Relaxed structures: I-42d AgAlTe2(101) on P42/mnm SnO2(110)

1 cell of AgAlTe2(101) on 2 of SnO2(110), with [010] along [001]; the film is strained by +1.1% and −1.1% in the plane and −0.1% along its normal. The learned potential PET-MAD placed the film on the substrate, for up to three pairs of terminations. DFT then relaxed up to 6 Å on each side of the interface, with the rest of the substrate held and the rest of the film rigid, and the same atoms of each slab alone.

The interface (8 Ag, 8 Al, 48 O, 24 Sn and 16 Te atoms), relaxed in r2SCAN+rVV10:
104
Lattice="-6.4097 0 0 -3.2048 -6.7203 0 0 0 56" pbc="T T F"
O -3.206 0 7.146
O -0.001 0 7.146
O -8.012 -4.609 8.319
O -4.807 -4.609 8.319
O -4.808 -2.12 8.317
O -1.603 -2.12 8.317
Sn -4.808 -0.004 8.311
Sn -1.603 -0.004 8.311
Sn -6.411 -3.365 8.582
Sn -3.206 -3.365 8.582
O -6.408 -0.004 9.759
O -3.203 -0.004 9.759
O -6.41 -3.361 10.575
O -3.205 -3.361 10.575
Sn -6.41 -0.002 11.805
Sn -3.205 -0.002 11.805
O -8.012 -5.407 11.852
O -4.807 -5.407 11.852
Sn -8.012 -3.362 11.895
Sn -4.808 -3.362 11.895
O -4.807 -1.317 11.854
O -1.603 -1.317 11.854
O -6.41 -3.36 13.151
O -3.205 -3.36 13.151
O -3.205 0 13.899
O 0 0 13.899
O -8.012 -4.666 15.206
O -4.807 -4.666 15.206
Sn -6.41 -3.36 15.206
Sn -3.205 -3.36 15.206
O -4.807 -2.054 15.206
O -1.602 -2.054 15.206
Sn -4.807 0 15.206
Sn -1.602 0 15.206
O -3.205 0 16.512
O 0 0 16.512
O -6.41 -3.36 17.26
O -3.205 -3.36 17.26
O -8.012 -5.414 18.566
O -4.807 -5.414 18.566
Sn -4.807 -3.36 18.566
Sn -1.602 -3.36 18.566
O -4.807 -1.306 18.566
O -1.602 -1.306 18.566
Sn -3.205 0 18.566
Sn 0 0 18.566
O -6.41 -3.36 19.872
O -3.205 -3.36 19.872
O -3.205 0 20.62
O 0 0 20.62
Sn -4.797 -6.718 21.93
O -8.01 -4.686 21.897
Sn -6.431 -3.366 21.911
Sn -3.186 -3.364 21.909
O -1.598 -2.046 21.879
Sn -4.818 -0.017 21.92
O -4.812 -4.66 21.986
O -4.814 -2.077 21.975
O -3.213 -0.058 23.21
O -6.403 -0.001 23.28
O -3.09 -3.364 23.956
O -6.526 -3.327 23.974
Sn -4.809 -3.367 25.012
O -4.879 -5.453 25.119
Sn -3.203 -0.068 25.225
O -4.823 -1.293 25.25
Sn -3.207 -6.673 25.381
O -7.921 -5.415 25.447
Sn -7.996 -3.382 25.491
O -1.608 -1.343 25.469
O -3.414 -3.453 26.524
O -6.138 -3.403 26.626
Al -4.794 -3.585 27.864
Te -3.762 -6.134 28.152
Te -3.544 -1.377 28.736
Al -8.071 -6.11 29.732
Te -6.495 -4.05 30.042
Ag -1.807 -2.024 30.849
Te -0.019 -0.006 31.76
Ag -5.021 -4.635 32.312
Te -3.294 -2.577 33.173
Al -4.917 -0.614 33.779
Te -6.668 -5.277 34.473
Al -1.715 -3.219 35.168
Te -6.5 -1.259 35.772
Ag -4.908 -5.85 36.552
Te -3.151 -3.819 37.275
Ag -4.91 -1.783 37.995
Te -6.499 -6.377 38.774
Al -8.122 -4.414 39.38
Te -6.668 -2.357 40.075
Al -1.715 -0.299 40.77
Te -3.296 -5.059 41.373
Ag -4.908 -2.93 42.153
Te -3.151 -0.899 42.876
Ag -8.115 -5.584 43.596
Te -6.496 -3.469 44.392
Al -1.701 -1.5 44.975
Te -3.469 -6.122 45.675
Al -4.992 -4.104 46.469
Te -3.454 -1.969 46.883
Ag -7.719 -6.092 47.355
Ag -7.864 -3.253 48.016
Te -5.859 -4.733 48.819

The strained slab of I-42d AgAlTe2(101) alone (8 Ag, 8 Al and 16 Te atoms), relaxed in r2SCAN+rVV10:
32
Lattice="-6.4097 0 0 -3.2048 -6.7203 0 0 0 34.56" pbc="T T F"
Te -3.419 -5.654 6.696
Te -3.397 -1.465 7.657
Al -4.525 -3.749 7.944
Al -8.158 -6.278 8.57
Te -6.673 -4.168 9.282
Ag -1.871 -1.956 9.934
Te -6.392 -0.058 10.722
Ag -4.946 -4.722 11.405
Te -3.334 -2.594 12.218
Al -4.957 -0.631 12.825
Te -6.708 -5.294 13.519
Al -1.755 -3.236 14.214
Te -6.54 -1.276 14.817
Ag -4.948 -5.867 15.597
Te -3.191 -3.836 16.32
Ag -4.95 -1.801 17.041
Te -6.539 -6.394 17.82
Al -8.162 -4.431 18.425
Te -6.708 -2.374 19.12
Al -1.755 -0.316 19.815
Te -3.336 -5.076 20.418
Ag -4.948 -2.947 21.198
Te -3.191 -0.916 21.921
Ag -8.155 -5.601 22.642
Te -6.536 -3.486 23.437
Al -1.741 -1.517 24.021
Te -3.509 -6.139 24.72
Al -5.032 -4.121 25.515
Te -3.494 -1.986 25.928
Ag -7.759 -6.11 26.4
Ag -7.904 -3.27 27.061
Te -5.899 -4.75 27.864

The interface (8 Ag, 8 Al, 48 O, 24 Sn and 16 Te atoms), relaxed in r2SCAN+rVV10:
104
Lattice="-6.4097 0 0 -3.2048 -6.7203 0 0 0 56" pbc="T T F"
O -3.206 0 7.085
O -0.001 0 7.085
O -8.012 -4.609 8.258
O -4.807 -4.609 8.258
O -4.808 -2.12 8.256
O -1.603 -2.12 8.256
Sn -4.808 -0.004 8.251
Sn -1.603 -0.004 8.251
Sn -6.411 -3.365 8.521
Sn -3.206 -3.365 8.521
O -6.408 -0.004 9.698
O -3.203 -0.004 9.698
O -6.41 -3.361 10.514
O -3.205 -3.361 10.514
Sn -6.41 -0.002 11.745
Sn -3.205 -0.002 11.745
O -8.012 -5.407 11.791
O -4.807 -5.407 11.791
Sn -8.012 -3.362 11.834
Sn -4.808 -3.362 11.834
O -4.807 -1.317 11.793
O -1.603 -1.317 11.793
O -6.41 -3.36 13.091
O -3.205 -3.36 13.091
O -3.205 0 13.838
O 0 0 13.838
O -8.012 -4.666 15.145
O -4.807 -4.666 15.145
Sn -6.41 -3.36 15.145
Sn -3.205 -3.36 15.145
O -4.807 -2.054 15.145
O -1.602 -2.054 15.145
Sn -4.807 0 15.145
Sn -1.602 0 15.145
O -3.205 0 16.451
O 0 0 16.451
O -6.41 -3.36 17.199
O -3.205 -3.36 17.199
O -8.012 -5.414 18.505
O -4.807 -5.414 18.505
Sn -4.807 -3.36 18.505
Sn -1.602 -3.36 18.505
O -4.807 -1.306 18.505
O -1.602 -1.306 18.505
Sn -3.205 0 18.505
Sn 0 0 18.505
O -6.41 -3.36 19.811
O -3.205 -3.36 19.811
O -3.205 0 20.559
O 0 0 20.559
Sn -4.82 -6.719 21.831
Sn -4.79 0 21.85
O -8.007 -4.674 21.857
O -4.802 -4.667 21.867
Sn -6.407 -3.357 21.877
Sn -3.198 -3.359 21.879
O -4.799 -2.047 21.859
O -1.601 -2.05 21.852
O -0.011 -0.011 23.108
O -6.389 -6.718 23.205
O -6.406 -3.365 23.919
O -3.178 -3.331 23.928
Sn -6.399 -0.005 25.079
O -8.052 -5.422 25.197
O -4.824 -1.284 25.195
Sn -6.408 -6.705 25.283
O -4.755 -5.449 25.32
Sn -4.78 -3.37 25.265
Sn -7.986 -3.347 25.316
O -1.564 -1.263 25.376
O -6.355 -3.356 26.529
O -3.194 -3.35 26.548
Te -7.231 -6.386 28.101
Ag -5.696 -1.729 28.063
Ag -2.975 -4.429 28.513
Te -1.258 -2.464 29.757
Al -2.693 -0.348 30.25
Te -4.385 -4.984 30.812
Al -5.884 -2.954 31.603
Te -4.317 -0.938 32.221
Ag -2.702 -5.532 32.986
Te -7.354 -3.502 33.709
Ag -2.704 -1.466 34.429
Te -4.293 -6.06 35.208
Al -5.915 -4.097 35.814
Te -4.462 -2.039 36.509
Al -9.123 -6.702 37.204
Te -7.499 -4.741 37.807
Ag -2.702 -2.612 38.587
Te -0.945 -0.582 39.31
Ag -5.909 -5.266 40.03
Te -4.293 -3.14 40.809
Al -5.915 -1.177 41.415
Te -7.667 -5.84 42.11
Al -2.714 -3.782 42.805
Te -1.09 -1.821 43.408
Ag -5.899 -6.41 44.22
Te -4.149 -4.347 44.908
Ag -6.043 -2.449 45.699
Te -4.42 -0.245 46.341
Al -2.709 -4.86 47.057
Al -2.278 -0.671 47.687
Te -7.564 -2.957 47.976
Te -4.383 -5.483 48.93

The strained slab of I-42d AgAlTe2(101) alone (8 Ag, 8 Al and 16 Te atoms), relaxed in r2SCAN+rVV10:
32
Lattice="-6.4097 0 0 -3.2048 -6.7203 0 0 0 34.56" pbc="T T F"
Te -6.812 -6.384 6.697
Ag -5.61 -1.151 7.496
Ag -8.67 -5.027 8.161
Te -1.199 -2.426 8.637
Al -2.737 -0.287 9.047
Te -4.42 -4.992 9.841
Al -5.856 -2.894 10.544
Te -4.245 -0.923 11.122
Ag -2.652 -5.526 11.919
Te -7.305 -3.496 12.642
Ag -2.654 -1.46 13.363
Te -4.244 -6.054 14.142
Al -5.866 -4.091 14.748
Te -4.413 -2.033 15.442
Al -9.074 -6.696 16.137
Te -7.45 -4.735 16.741
Ag -2.652 -2.606 17.521
Te -0.895 -0.576 18.243
Ag -5.859 -5.26 18.964
Te -4.244 -3.134 19.743
Al -5.866 -1.171 20.349
Te -7.618 -5.834 21.043
Al -2.664 -3.776 21.738
Te -1.04 -1.815 22.342
Ag -5.85 -6.403 23.153
Te -4.1 -4.341 23.841
Ag -5.993 -2.443 24.632
Te -4.371 -0.239 25.275
Al -2.66 -4.854 25.991
Al -2.229 -0.665 26.62
Te -7.514 -2.951 26.91
Te -4.333 -5.476 27.863
